Relaxed structures from a DFT study of the asymmetric 50.1° grain boundary (2 -3 0)/(-2 8 -7) (Σ39) in fluorite CoSi2

They can include metastable forms and reference structures, such as a clean host or a free molecule. Learned potentials proposed many of the starting structures, and made any amorphous part.

A form of the boundary (130 Co and 260 Si atoms), relaxed in r2SCAN:
390
Lattice="9.9445 0 0.0045 4.2619 15.3666 -0.002 0.1755 -6.5744 32.2349" pbc="T T T"
Co 4.972 0 0
Co 7.825 10.252 0.034
Si 3.539 1.771 0.343
Si 4.244 4.326 0.336
Si 4.969 6.887 0.374
Si 5.686 9.472 0.373
Si 6.41 12.031 0.411
Si 7.108 14.574 0.408
Co 1.409 0.981 0.721
Co 2.829 6.111 0.695
Co 4.285 11.239 0.843
Si 9.921 2.753 1.024
Si 10.636 5.317 1.033
Si 9.234 0.176 1.137
Si 11.382 7.889 1.144
Si 12.089 10.441 1.151
Si 12.802 13.02 1.156
Co 7.796 1.954 1.436
Co 9.235 7.108 1.453
Co 10.67 12.218 1.51
Si 5.671 1.168 1.834
Si 6.371 3.727 1.791
Si 7.09 6.332 1.787
Si 9.222 13.971 1.819
Si 7.835 8.882 1.867
Si 8.542 11.427 1.874
Co 4.245 2.941 2.189
Co 5.678 8.112 2.203
Co 7.097 13.193 2.276
Si 2.83 4.724 2.52
Si 3.543 7.306 2.532
Si 1.415 -0.389 2.568
Si 2.122 2.135 2.573
Si 4.275 9.89 2.706
Si 4.975 12.385 2.714
Co 10.646 3.923 2.857
Co 12.1 9.083 3.021
Co 13.521 14.172 3.042
Si 8.498 3.176 3.239
Si 9.225 5.696 3.25
Si 7.775 0.559 3.267
Si 9.95 8.31 3.274
Si 10.685 10.848 3.36
Si 11.384 13.376 3.361
Co 7.06 4.948 3.612
Co 5.633 -0.247 3.674
Co 8.523 10.087 3.752
Si 4.241 1.573 4.006
Si 4.937 4.136 4.013
Si 5.672 6.733 4.039
Si 6.349 9.241 4.01
Si 7.1 11.897 4.106
Si 7.798 14.324 4.139
Co 3.55 5.924 4.349
Co 2.119 0.723 4.475
Si 10.608 2.556 4.678
Si 11.357 5.122 4.679
Co 5.011 11.046 4.724
Si 12.126 7.702 4.849
Si 9.914 -0.013 4.893
Si 12.842 10.171 4.927
Si 13.582 12.853 4.937
Co 8.485 1.779 5.065
Co 9.956 6.897 5.071
Co 11.462 11.992 5.238
Si 6.362 1.056 5.4
Si 7.039 3.546 5.408
Si 7.786 6.193 5.368
Si 8.603 8.616 5.542
Si 9.902 13.733 5.474
Si 9.369 11.237 5.59
Co 7.183 10.392 5.826
Co 4.881 2.767 5.931
Co 6.375 7.984 5.942
Si 2.767 2.042 6.137
Si 3.479 4.595 6.183
Si 4.273 7.08 6.177
Co 7.813 12.868 6.212
Si 2.084 -0.645 6.261
Co 11.306 3.734 6.544
Si 5.617 12.288 6.644
Si 4.995 9.743 6.705
Si 9.149 3.043 6.824
Si 9.952 5.543 6.901
Si 10.63 7.996 6.889
Co 2.919 8.755 6.857
Si 12.035 13.368 6.899
Co 9.946 -1.274 6.963
Si 8.476 0.503 6.95
Co 7.766 4.834 7.133
Si 11.498 10.644 7.096
Co 6.229 -0.281 7.203
Co 9.25 9.867 7.425
Si 5.587 4.11 7.593
Si 4.762 1.406 7.7
Si 6.341 6.543 7.705
Si 4.091 -0.917 7.783
Si 7.29 8.764 7.857
Co 4.156 5.818 8.037
Co 6.694 10.911 8.178
Si 8.78 11.904 8.211
Si 1.323 2.353 8.28
Si 2.034 4.966 8.357
Si 6.307 -1.782 8.793
Si 6.953 1.023 8.819
Co 9.034 1.881 8.777
Si 7.586 3.553 8.933
Si 8.577 5.988 8.881
Co 10.697 6.771 8.904
Si 10.731 9.156 9.011
Co 12.788 10.1 9.021
Si 12.869 12.415 9.041
Si 0.665 0.096 9.197
Si 2.958 7.687 9.193
Co 2.986 1.053 9.334
Co 5.107 13.152 9.297
Si 4.958 10.921 9.61
Si 2.884 -1.299 9.844
Si 3.097 3.304 9.78
Co 7.138 7.309 9.947
Co 5.202 4.078 9.958
Si 5.071 6.388 9.966
Si 7.068 9.573 10.142
Si 5.07 1.81 10.17
Co 9.219 10.249 10.28
Si 7.127 5.047 10.63
Si 9.297 7.891 10.557
Si 9.366 12.471 10.558
Co 7.223 -2.127 10.752
Si 11.465 10.939 10.764
Si 7.333 0.111 10.905
Si 9.377 3.158 10.853
Si 9.406 -1.392 11.018
Co 9.432 0.879 11.069
Co 11.463 4.122 11.126
Si 11.453 6.42 11.073
Si 3.582 9.5 11.209
Si 1.581 1.765 11.307
Co 3.624 7.239 11.419
Si 5.75 12.586 11.498
Si 3.675 4.934 11.609
Si 3.655 0.327 11.719
Co 5.678 10.308 11.71
Si 5.762 8.032 11.786
Co 3.625 -1.952 11.88
Si 5.806 3.399 12.127
Si 7.838 11.083 12.056
Co 5.771 1.106 12.208
Si 7.912 6.561 12.349
Si 5.778 -1.204 12.38
Co 7.954 4.216 12.474
Si 9.981 9.603 12.457
Si 7.961 1.895 12.592
Co 10.015 7.306 12.621
Si 10.083 4.987 12.78
Si 12.19 12.643 12.837
Co 12.122 10.337 12.86
Si 12.15 8.054 13.037
Si 10.086 0.35 13.119
Co 10.072 -1.944 13.159
Si 2.226 3.474 13.25
Si 4.299 11.136 13.306
Co 2.289 1.169 13.375
Si 2.245 -1.135 13.548
Si 4.331 6.575 13.537
Co 4.358 4.263 13.661
Si 4.385 1.968 13.825
Si 6.453 9.656 13.783
Co 6.47 7.355 13.864
Si 4.344 -2.624 14.025
Si 6.486 5.055 14.056
Co 8.602 10.442 14.089
Si 6.513 0.446 14.314
Si 8.609 8.152 14.263
Co 6.494 -1.862 14.429
Si 8.644 3.529 14.546
Si 10.738 11.205 14.5
Co 8.648 1.231 14.677
Si 10.729 6.629 14.732
Si 8.639 -1.075 14.77
Co 10.775 4.325 14.861
Si 10.794 2.023 14.995
Si 12.851 9.708 14.984
Co 12.856 7.409 15.136
Si 0.822 -2.572 15.263
Si 2.943 5.114 15.267
Co 5.041 10.502 15.379
Si 2.957 0.517 15.502
Si 5.046 8.204 15.477
Co 2.951 -1.78 15.641
Si 7.189 11.285 15.72
Si 5.058 3.606 15.769
Co 5.087 1.3 15.898
Si 5.084 -1.003 16.029
Si 7.18 6.696 15.971
Co 7.198 4.392 16.117
Si 9.313 9.787 16.204
Si 7.217 2.088 16.262
Co 9.31 7.484 16.335
Si 7.208 -2.501 16.513
Si 9.339 5.177 16.464
Co 11.446 10.564 16.592
Si 11.44 8.267 16.731
Si 9.35 0.58 16.756
Co 9.356 -1.718 16.854
Si 11.453 3.67 16.966
Si 13.574 11.356 16.97
Co 1.54 1.375 17.097
Si 1.545 -0.924 17.25
Si 3.603 6.761 17.238
Co 3.622 4.459 17.372
Si 3.667 2.155 17.501
Si 5.758 9.859 17.463
Co 5.748 7.553 17.556
Si 3.659 -2.421 17.734
Si 5.753 5.255 17.687
Co 7.903 10.646 17.805
Si 7.883 8.338 17.919
Si 5.788 0.632 17.97
Co 5.794 -1.658 18.144
Si 7.91 3.729 18.177
Si 10.052 11.408 18.208
Co 7.927 1.429 18.369
Si 10.012 6.816 18.408
Si 7.944 -0.872 18.45
Co 10.039 4.52 18.572
Si 10.065 2.209 18.696
Si 12.151 9.918 18.685
Si 10.098 -2.352 18.927
Co 12.107 7.615 18.858
Si 12.171 5.31 18.983
Si 4.311 8.434 19.114
Co 4.324 10.727 19.074
Si 2.247 0.73 19.197
Si 2.206 -3.859 19.396
Co 2.275 -1.553 19.374
Si 4.314 3.797 19.453
Co 4.381 1.477 19.612
Si 6.436 6.889 19.641
Si 4.416 -0.819 19.776
Co 6.443 4.568 19.759
Si 6.484 2.223 19.884
Si 8.618 9.988 19.853
Co 8.626 7.678 20.025
Si 8.591 5.384 20.106
Si 6.559 -2.299 20.177
Si 8.635 0.752 20.448
Co 10.771 10.736 20.353
Co 8.718 -1.524 20.523
Si 10.742 8.457 20.514
Si 10.722 3.85 20.624
Si 8.647 -3.802 20.735
Co 10.773 1.545 20.814
Si 12.816 7.019 20.926
Si 10.814 -0.716 21.024
Co 2.933 4.662 21.107
Si 2.944 2.364 21.16
Co 4.965 7.905 21.164
Si 4.99 10.176 21.215
Si 7.063 8.673 21.328
Si 5.02 5.626 21.381
Si 2.931 -2.155 21.469
Co 7.173 10.911 21.481
Si 7.27 3.737 21.603
Si 5.031 -3.687 21.675
Si 5.099 0.893 21.676
Co 5.178 -1.465 21.953
Si 7.328 -0.789 22.091
Si 9.326 6.974 22.063
Co 7.258 1.475 22.286
Si 9.326 2.396 22.267
Co 9.194 4.706 22.275
Si 11.513 10.083 22.389
Si 11.299 5.48 22.453
Si 9.438 -2.137 22.623
Co 9.289 -4.368 22.936
Co 11.411 7.73 22.899
Si 11.439 1.097 23.04
Si 13.731 8.687 23.036
Si 1.528 -3.631 23.192
Co 1.608 -1.316 23.212
Si 3.666 -0.372 23.222
Co 3.7 2.013 23.329
Si 6.81 5.23 23.3
Si 5.82 2.795 23.352
Si 7.443 7.761 23.414
Si 8.089 10.566 23.44
Co 5.363 6.903 23.456
Si 12.362 3.818 23.877
Si 5.617 -3.12 24.022
Si 13.074 6.431 23.953
Co 7.703 -2.127 24.055
Co 10.241 2.966 24.196
Si 7.107 0.019 24.376
Si 8.055 2.241 24.528
Si 9.634 7.377 24.533
Si 10.305 9.7 24.45
Si 8.81 4.674 24.64
Co 5.147 -1.083 24.808
Co 8.168 9.065 25.03
Si 2.898 -1.86 25.137
Co 6.631 3.949 25.1
Si 2.362 -4.584 25.334
Si 3.766 0.788 25.344
Si 4.445 3.24 25.332
Si 5.92 8.28 25.283
Co 4.451 10.058 25.27
Co 11.478 0.029 25.376
Si 5.248 5.741 25.409
Si 9.402 -0.959 25.528
Si 8.78 -3.504 25.589
Co 3.091 5.05 25.689
Co 6.583 -4.084 26.021
Si 10.917 4.189 26.05
Si 12.313 9.429 25.972
Si 10.124 1.704 26.056
Si 11.629 6.742 26.096
Co 8.021 0.799 26.291
Co 9.515 6.017 26.302
Co 7.213 -1.608 26.407
Si 5.028 -2.453 26.643
Si 5.794 0.168 26.691
Si 4.495 -4.949 26.759
Si 7.357 5.238 26.825
Si 8.034 7.728 26.833
Si 6.611 2.59 26.866
Co 2.934 -3.208 26.995
Co 4.44 1.887 27.162
Co 5.911 7.005 27.168
Si 0.815 -4.07 27.296
Si 1.555 -1.387 27.306
Si 4.483 8.797 27.34
Si 2.271 1.082 27.384
Co 9.385 -2.262 27.509
Si 3.039 3.662 27.554
Si 3.789 6.228 27.555
Co 12.278 8.061 27.758
Co 10.847 2.86 27.884
Si 6.598 -5.54 28.094
Si 7.296 -3.114 28.127
Si 8.048 -0.458 28.223
Si 8.725 2.051 28.194
Si 9.46 4.648 28.22
Si 10.155 7.211 28.227
Co 5.873 -1.303 28.481
Co 7.337 3.836 28.621
Co 8.764 9.031 28.559
Si 3.012 -4.592 28.872
Si 3.711 -2.064 28.873
Si 4.446 0.474 28.959
Si 5.171 3.088 28.983
Si 5.898 5.608 28.995
Si 6.622 8.225 28.966
Co 0.876 -5.388 29.191
Co 2.297 -0.299 29.212
Co 3.75 4.861 29.377
Si 9.422 -3.601 29.519
Si 10.121 -1.107 29.527
Si 10.854 1.478 29.701
Si 11.567 4.06 29.713
Si 12.275 6.649 29.66
Si 12.982 9.173 29.666
Co 7.299 -4.41 29.957
Co 8.719 0.672 30.03
Co 10.152 5.843 30.044
Si 5.174 -5.187 30.414
Si 5.855 -2.644 30.359
Si 6.561 -0.098 30.366
Si 7.307 2.451 30.446
Si 8.026 5.057 30.442
Si 8.725 7.615 30.399
Co 3.727 -3.434 30.723
Co 5.161 1.676 30.78
Co 6.6 6.83 30.797
Si 1.595 -4.236 31.077
Si 2.308 -1.657 31.082
Si 3.014 0.895 31.089
Si 5.163 8.607 31.097
Si 3.76 3.467 31.2
Si 4.476 6.031 31.209
Co 10.111 -2.455 31.39
Co 11.567 2.673 31.538
Co 12.987 7.803 31.512
Si 7.288 -5.79 31.825
Si 7.987 -3.247 31.823
Si 8.711 -0.688 31.86
Si 9.427 1.897 31.859
Si 10.152 4.458 31.897
Si 10.858 7.013 31.891
Co 6.572 -1.468 32.199

A form of the boundary (126 Co and 252 Si atoms), relaxed in r2SCAN:
378
Lattice="9.9445 0 -0.0085 4.2619 15.3666 -0.0101 -0.7342 -6.0627 31.4426" pbc="T T T"
Co 4.972 0 0
Co 7.825 10.243 0.047
Si 3.545 1.773 0.322
Si 4.246 4.335 0.313
Si 4.974 6.9 0.371
Si 5.687 9.463 0.383
Si 6.405 12.015 0.447
Si 7.115 14.587 0.434
Co 1.423 0.99 0.73
Co 2.826 6.119 0.688
Co 4.273 11.222 0.831
Si 9.93 2.756 1.024
Si 10.634 5.323 1.041
Si 9.245 0.183 1.103
Si 11.362 7.89 1.149
Si 12.791 13 1.136
Si 12.077 10.438 1.167
Co 7.797 1.955 1.384
Co 9.225 7.103 1.465
Co 10.661 12.216 1.529
Si 5.678 1.171 1.836
Si 6.373 3.721 1.763
Si 7.084 6.317 1.797
Si 7.816 8.876 1.889
Si 8.524 11.434 1.904
Si 9.242 13.998 1.87
Co 4.255 2.94 2.158
Co 5.673 8.117 2.228
Co 7.11 13.206 2.283
Si 2.81 4.688 2.471
Si 3.529 7.333 2.517
Si 1.436 -0.372 2.602
Si 2.132 2.156 2.564
Si 4.269 9.885 2.712
Si 5 12.381 2.699
Co 10.641 3.925 2.874
Co 12.06 9.087 3.038
Co 13.525 14.164 2.971
Si 7.809 0.561 3.213
Si 8.508 3.155 3.188
Si 9.197 5.675 3.246
Si 9.913 8.263 3.34
Si 10.659 10.863 3.393
Si 11.386 13.398 3.363
Co 7.066 4.889 3.605
Co 5.691 -0.183 3.723
Co 8.502 10.075 3.763
Si 5.639 6.637 3.948
Si 4.265 1.611 4.03
Si 4.918 4.13 3.997
Si 6.365 9.244 4.133
Si 7.818 14.422 4.083
Si 7.126 11.898 4.187
Co 3.47 5.89 4.272
Co 2.156 0.829 4.48
Si 10.663 2.582 4.727
Si 11.305 5.078 4.736
Co 5.02 11.06 4.663
Si 9.982 0.003 4.768
Si 11.996 7.643 4.795
Si 12.814 10.206 4.926
Si 13.569 12.863 4.897
Co 8.523 1.767 4.968
Co 9.831 6.771 5.144
Co 11.414 12.051 5.261
Si 7.053 3.481 5.37
Si 6.384 1.035 5.501
Si 7.728 5.916 5.533
Si 8.467 8.583 5.479
Si 9.258 11.315 5.54
Si 10.012 13.885 5.597
Co 4.908 2.823 5.919
Co 6.382 7.678 5.859
Si 4.232 7.133 5.973
Co 7.917 13.166 6.014
Si 3.438 4.604 6.157
Si 2.779 2.005 6.334
Si 2.176 -0.459 6.372
Si 5.01 9.575 6.414
Si 5.716 12.383 6.526
Co 0.029 -1.191 6.736
Co 1.322 3.751 6.706
Co 2.825 8.69 6.744
Si 8.56 0.514 6.832
Si 9.189 2.955 6.761
Si 10.517 7.972 6.867
Si 12.056 13.447 6.907
Si 9.714 5.46 7.046
Si 11.353 10.535 6.972
Co 9.036 9.85 7.283
Co 7.511 4.318 7.49
Co 6.495 -0.116 7.612
Si 4.927 1.425 7.637
Si 6.236 6.308 7.741
Si 7.129 8.616 7.731
Si 4.341 -1.021 7.824
Si 8.157 11.835 7.819
Si 5.228 4.028 7.889
Co 3.876 6.149 7.854
Co 6.309 10.651 8.015
Si 1.937 5.224 8.372
Co 2.763 0.742 8.48
Si 7.775 2.066 8.499
Si 0.449 0.08 8.698
Si 2.108 2.908 8.769
Co 10.31 6.787 8.89
Si 10.366 9.209 8.933
Si 12.578 12.37 8.879
Si 2.631 7.804 9.002
Co 12.383 10.131 8.975
Co 4.808 13.123 9.012
Si 8.284 5.614 9.19
Si 4.558 10.892 9.33
Si 2.488 -1.249 9.532
Co 3.8 4.283 9.625
Si 4.347 2.158 9.726
Co 6.815 7.259 9.837
Si 4.678 6.433 9.877
Co 8.755 10.473 9.925
Si 6.731 0.413 10.041
Si 6.676 9.535 9.961
Si 8.912 12.763 9.981
Co 6.778 -1.834 10.104
Co 8.896 1.28 10.331
Si 8.894 3.584 10.441
Si 8.855 8.056 10.37
Si 8.973 -1.094 10.514
Co 11.096 4.375 10.532
Si 10.981 11.206 10.461
Si 0.994 2.068 10.803
Si 11.068 6.707 10.964
Si 3.191 9.716 11.089
Si 5.329 12.724 11.194
Si 3.183 0.485 11.252
Co 3.216 7.484 11.301
Si 3.109 5.253 11.445
Co 3.228 -1.786 11.537
Co 5.323 10.461 11.466
Co 5.304 1.351 11.574
Si 5.204 3.726 11.562
Si 5.354 8.177 11.566
Si 7.46 11.292 11.735
Si 5.369 -0.953 11.824
Co 7.409 4.498 11.883
Si 7.428 2.151 11.994
Si 7.437 6.764 12.062
Si 9.535 9.839 12.185
Si 11.711 12.944 12.283
Si 9.582 5.215 12.372
Co 9.578 7.544 12.429
Si 9.534 0.618 12.493
Co 11.648 10.659 12.566
Co 9.577 -1.662 12.667
Co 1.769 1.407 12.78
Si 1.724 3.699 12.83
Si 11.693 8.367 12.825
Si 3.857 11.402 12.962
Si 1.762 -0.902 13.076
Si 3.907 2.195 13.252
Co 3.854 4.476 13.347
Si 3.899 6.808 13.366
Si 6.029 9.865 13.535
Si 3.905 -2.41 13.628
Si 6.004 5.264 13.622
Si 6.006 0.712 13.726
Co 6.029 7.573 13.653
Co 8.161 10.664 13.818
Co 6.041 -1.595 13.914
Si 8.103 3.812 14.023
Si 8.154 8.379 14.018
Co 8.13 1.517 14.08
Si 10.268 11.481 14.182
Si 8.162 -0.8 14.277
Co 10.264 4.554 14.418
Si 10.281 2.248 14.451
Si 10.281 6.879 14.499
Si 12.399 9.98 14.684
Si 0.333 -2.317 14.796
Si 2.459 0.76 14.947
Si 2.447 5.364 14.933
Co 12.401 7.675 14.905
Co 4.583 10.754 15.063
Co 2.463 -1.534 15.171
Co 4.587 1.555 15.33
Si 4.604 8.456 15.256
Si 4.594 3.864 15.402
Si 6.726 11.533 15.401
Si 4.602 -0.741 15.509
Si 6.713 2.345 15.71
Co 6.723 4.645 15.72
Si 6.732 6.946 15.73
Si 8.844 10.031 15.931
Si 6.719 -2.243 16.039
Si 8.851 5.427 16.037
Co 8.859 7.735 16.11
Si 8.842 0.835 16.184
Co 10.983 10.825 16.268
Co 8.862 -1.464 16.376
Co 1.045 1.616 16.535
Si 10.999 3.926 16.507
Si 10.986 8.531 16.493
Si 13.113 11.608 16.643
Si 1.047 -0.69 16.756
Si 3.165 2.411 16.94
Co 3.181 4.736 17.021
Si 3.164 7.043 16.989
Si 5.283 10.09 17.163
Si 3.178 -2.19 17.257
Si 5.291 0.911 17.422
Si 5.342 5.478 17.416
Co 5.315 7.774 17.359
Co 7.405 10.886 17.525
Co 5.284 -1.373 17.622
Si 7.439 8.579 17.714
Co 7.416 1.717 17.786
Si 7.442 4.027 17.818
Si 9.541 11.701 17.811
Si 7.417 -0.575 17.904
Si 9.547 2.483 18.073
Co 9.591 4.814 18.093
Si 9.538 7.096 18.188
Si 11.683 10.192 18.363
Si 9.588 -2.111 18.477
Si 1.753 0.924 18.614
Si 11.721 5.592 18.609
Co 11.676 7.884 18.659
Co 3.868 10.952 18.773
Co 1.798 -1.368 18.874
Si 3.911 8.672 18.946
Co 3.867 1.747 19.011
Si 3.863 4.076 19.068
Si 1.734 -3.653 19.156
Si 3.91 -0.548 19.254
Si 6.008 2.527 19.377
Si 6.017 7.139 19.446
Co 6.037 4.793 19.556
Si 8.077 10.244 19.615
Si 5.985 -2.002 19.704
Si 8.091 1.114 19.873
Si 8.242 5.564 19.878
Co 8.142 7.94 19.865
Co 10.217 11.077 19.902
Co 8.122 -1.17 19.973
Si 10.337 4.038 19.994
Co 10.229 1.807 20.139
Si 8.116 -3.434 20.246
Si 10.262 8.805 20.188
Si 10.255 -0.425 20.35
Si 2.377 2.584 20.475
Si 12.452 7.223 20.636
Co 2.35 4.916 20.907
Si 4.473 10.384 20.925
Si 2.465 -1.915 20.978
Si 4.552 5.707 20.999
Si 4.591 1.235 21.07
Co 4.549 8.011 21.108
Co 6.667 11.125 21.335
Si 6.714 8.878 21.399
Si 4.533 -3.472 21.458
Co 4.691 -1.182 21.515
Si 6.769 -0.244 21.479
Co 6.631 2.032 21.602
Si 8.768 2.858 21.563
Si 9.098 7.133 21.713
Co 9.645 5.008 21.814
Si 10.957 10.54 21.908
Si 8.887 -1.602 22.109
Si 5.161 3.676 22.249
Co 8.637 -3.833 22.428
Si 10.814 1.486 22.437
Co 1.062 -0.84 22.465
Si 3.079 0.081 22.506
Co 3.135 2.504 22.549
Si 0.867 -3.079 22.561
Si 11.337 6.382 22.671
Si 12.996 9.211 22.741
Si 5.67 7.224 22.94
Co 10.683 8.548 22.959
Si 11.508 4.067 23.067
Co 7.136 -1.36 23.424
Si 5.288 -2.544 23.621
Co 9.57 3.142 23.586
Si 8.217 5.262 23.55
Si 9.105 10.311 23.615
Si 6.316 0.675 23.708
Si 7.209 2.983 23.698
Si 8.519 7.866 23.802
Co 6.951 9.406 23.828
Co 5.935 4.973 23.949
Co 4.41 -0.559 24.156
Si 3.732 3.83 24.394
Si 1.39 -4.156 24.533
Si 2.092 -1.244 24.467
Si 2.928 1.319 24.572
Si 4.885 8.777 24.607
Co 10.62 0.601 24.695
Co 12.123 5.54 24.734
Si 4.256 6.336 24.678
Co 13.417 10.481 24.704
Si 7.73 -3.092 24.913
Si 8.435 -0.284 25.026
Si 10.666 7.285 25.105
Si 11.269 9.75 25.067
Si 10.007 4.686 25.282
Co 5.529 -3.875 25.425
Si 9.213 2.157 25.466
Co 8.537 6.468 25.52
Co 7.063 1.612 25.581
Si 3.433 -4.595 25.843
Si 4.188 -2.025 25.9
Si 5.717 3.374 25.906
Si 7.061 8.255 25.938
Si 4.978 0.707 25.96
Si 6.393 5.809 26.07
Co 2.031 -2.76 26.179
Co 3.615 2.52 26.295
Si -0.123 -3.572 26.543
Si 0.631 -0.915 26.513
Co 4.922 7.523 26.471
Si 1.45 1.648 26.644
Si 2.14 4.212 26.703
Si 2.783 6.709 26.712
Si 3.463 9.288 26.671
Co 8.426 -1.77 26.776
Co 11.289 8.462 26.959
Co 9.975 3.4 27.168
Si 6.319 -2.607 27.252
Si 7.08 0.047 27.307
Si 5.627 -5.131 27.357
Si 8.528 5.161 27.443
Si 9.18 7.68 27.409
Si 7.806 2.654 27.491
Co 4.944 -0.785 27.677
Co 7.754 9.474 27.716
Co 6.379 4.402 27.835
Si 2.786 -1.572 28.047
Si 2.059 -4.107 28.077
Si 3.532 1.027 28.1
Si 4.248 3.616 28.193
Si 5.636 8.73 28.227
Si 4.937 6.135 28.251
Co 1.385 0.204 28.402
Co -0.08 -4.873 28.468
Co 2.804 5.366 28.565
Si 8.445 -3.091 28.741
Si 9.176 -0.594 28.728
Si 12.009 9.662 28.837
Si 9.917 1.958 28.923
Si 11.314 7.134 28.875
Si 10.635 4.603 28.968
Co 6.335 -3.916 29.157
Co 7.772 1.174 29.211
Co 9.19 6.35 29.281
Si 4.921 -2.143 29.535
Si 4.204 -4.708 29.57
Si 5.63 0.414 29.55
Si 6.361 2.974 29.642
Si 7.767 8.12 29.603
Si 7.072 5.569 29.676
Co 2.785 -2.925 29.911
Co 4.22 2.187 29.974
Co 5.648 7.335 30.056
Si 0.654 -3.71 30.303
Si 1.368 -1.148 30.273
Si 2.084 1.401 30.29
Si 4.2 9.108 30.336
Si 2.812 3.968 30.398
Si 3.515 6.535 30.415
Co 9.172 -1.931 30.608
Co 12.022 8.301 30.709
Co 10.62 3.172 30.751
Si 6.33 -5.296 31.005
Si 7.041 -2.725 30.992
Si 7.758 -0.172 31.057
Si 8.471 2.391 31.068
Si 9.199 4.956 31.126
Si 9.9 7.518 31.118
Co 5.62 -0.952 31.392
